Relaxed structures: FrNa2P

Films of FrNa2P with (100) faces were cut to different thicknesses. Each has the bulk's composition, and bare surfaces. Indices refer to the conventional cell of the ordered crystal (Pmmn). The in-plane lattice was held at the bulk's, and all atoms relaxed.

The (100) surface of FrNa2P (Pmmn), 5.0 Å film, relaxed in r2SCAN:
8
Lattice="7.0587 0 0 0 7.4594 0 0 0 15.4757" pbc="T T F"
Fr 3.529 0.734 6.353
Na 1.716 4.188 6.356
Na 5.342 4.188 6.356
P 0 2.222 7.303
P 3.529 5.237 8.173
Na 1.813 3.272 9.12
Na 5.246 3.272 9.12
Fr 0 6.726 9.123

The (100) surface of FrNa2P (Pmmn), 5.0 Å film, relaxed in PBEsol:
8
Lattice="6.8732 0 0 0 7.4408 0 0 0 15.4757" pbc="T T F"
Na 1.68 4.177 6.349
Na 5.193 4.177 6.349
Fr 3.437 0.715 6.379
P 0 2.17 7.284
P 3.437 5.271 8.192
Na 1.757 3.264 9.127
Na 5.116 3.264 9.127
Fr 0 6.726 9.096

The (100) surface of FrNa2P (Pmmn), 5.0 Å film, relaxed in r2SCAN+D4:
8
Lattice="7.0291 0 0 0 7.4253 0 0 0 15.4757" pbc="T T F"
Fr 3.515 0.729 6.332
Na 1.707 4.181 6.358
Na 5.322 4.181 6.358
P 0 2.204 7.292
P 3.515 5.221 8.184
Na 1.808 3.244 9.117
Na 5.222 3.244 9.117
Fr 0 6.696 9.143

The (100) surface of FrNa2P (Pmmn), 7.4 Å film, relaxed in r2SCAN:
12
Lattice="7.0587 0 0 0 7.4594 0 0 0 17.9515" pbc="T T F"
Fr 3.529 0.899 5.729
P 0 2.337 6.57
Na 1.765 4.465 6.696
Na 5.294 4.465 6.696
Na 1.549 2.718 8.976
Na 5.51 2.718 8.976
P 3.529 4.961 8.976
Fr 0 6.965 8.976
Na 1.765 4.465 11.256
Na 5.294 4.465 11.256
P 0 2.337 11.382
Fr 3.529 0.899 12.222

The (100) surface of FrNa2P (Pmmn), 7.4 Å film, relaxed in PBEsol:
12
Lattice="6.8732 0 0 0 7.4408 0 0 0 17.9515" pbc="T T F"
Fr 3.437 0.865 5.815
P 0 2.284 6.593
Na 1.718 4.463 6.666
Na 5.155 4.463 6.666
Na 1.552 2.726 8.976
Na 5.321 2.726 8.976
P 3.437 5.026 8.976
Fr 0 6.964 8.976
Na 1.718 4.463 11.285
Na 5.155 4.463 11.285
P 0 2.284 11.359
Fr 3.437 0.865 12.136

The (100) surface of FrNa2P (Pmmn), 7.4 Å film, relaxed in r2SCAN+D4:
12
Lattice="7.0291 0 0 0 7.4253 0 0 0 17.9515" pbc="T T F"
Fr 3.515 0.888 5.742
P 0 2.32 6.572
Na 1.759 4.449 6.69
Na 5.27 4.449 6.69
Na 1.548 2.708 8.976
Na 5.481 2.708 8.976
P 3.515 4.951 8.976
Fr 0 6.93 8.976
Na 1.759 4.449 11.261
Na 5.27 4.449 11.261
P 0 2.32 11.379
Fr 3.515 0.888 12.21

The (100) surface of FrNa2P (Pmmn), 9.9 Å film, relaxed in r2SCAN:
16
Lattice="7.0587 0 0 0 7.4594 0 0 0 20.4272" pbc="T T F"
Fr 3.529 0.471 6.207
Na 1.783 4.075 6.546
Na 5.276 4.075 6.546
P 0 2.019 6.841
P 3.529 4.878 8.679
Fr 0 6.715 8.928
Na 1.506 2.766 9.153
Na 5.553 2.766 9.153
Na 2.024 4.694 11.275
Na 5.035 4.694 11.275
Fr 3.529 0.745 11.499
P 0 2.582 11.748
P 3.529 5.441 13.586
Na 1.746 3.384 13.881
Na 5.312 3.384 13.881
Fr 0 6.988 14.22

The (100) surface of FrNa2P (Pmmn), 9.9 Å film, relaxed in PBEsol:
16
Lattice="6.8732 0 0 0 7.4408 0 0 0 20.4272" pbc="T T F"
Fr 3.437 0.467 6.244
Na 1.731 4.093 6.539
Na 5.142 4.093 6.539
P 0 1.988 6.834
P 3.437 4.955 8.685
Fr 0 6.74 8.919
Na 1.503 2.76 9.141
Na 5.371 2.76 9.141
Na 1.934 4.681 11.287
Na 4.939 4.681 11.287
Fr 3.437 0.701 11.508
P 0 2.486 11.742
P 3.437 5.452 13.594
Na 1.706 3.348 13.888
Na 5.168 3.348 13.888
Fr 0 6.973 14.183

The (100) surface of FrNa2P (Pmmn), 9.9 Å film, relaxed in r2SCAN+D4:
16
Lattice="7.0291 0 0 0 7.4253 0 0 0 20.4272" pbc="T T F"
Fr 3.515 0.49 6.2
Na 1.774 4.087 6.551
Na 5.255 4.087 6.551
P 0 2.022 6.837
P 3.515 4.88 8.692
Fr 0 6.706 8.957
Na 1.505 2.762 9.145
Na 5.524 2.762 9.145
Na 2.009 4.664 11.282
Na 5.02 4.664 11.282
Fr 3.515 0.72 11.471
P 0 2.545 11.735
P 3.515 5.403 13.591
Na 1.741 3.339 13.877
Na 5.288 3.339 13.877
Fr 0 6.935 14.227
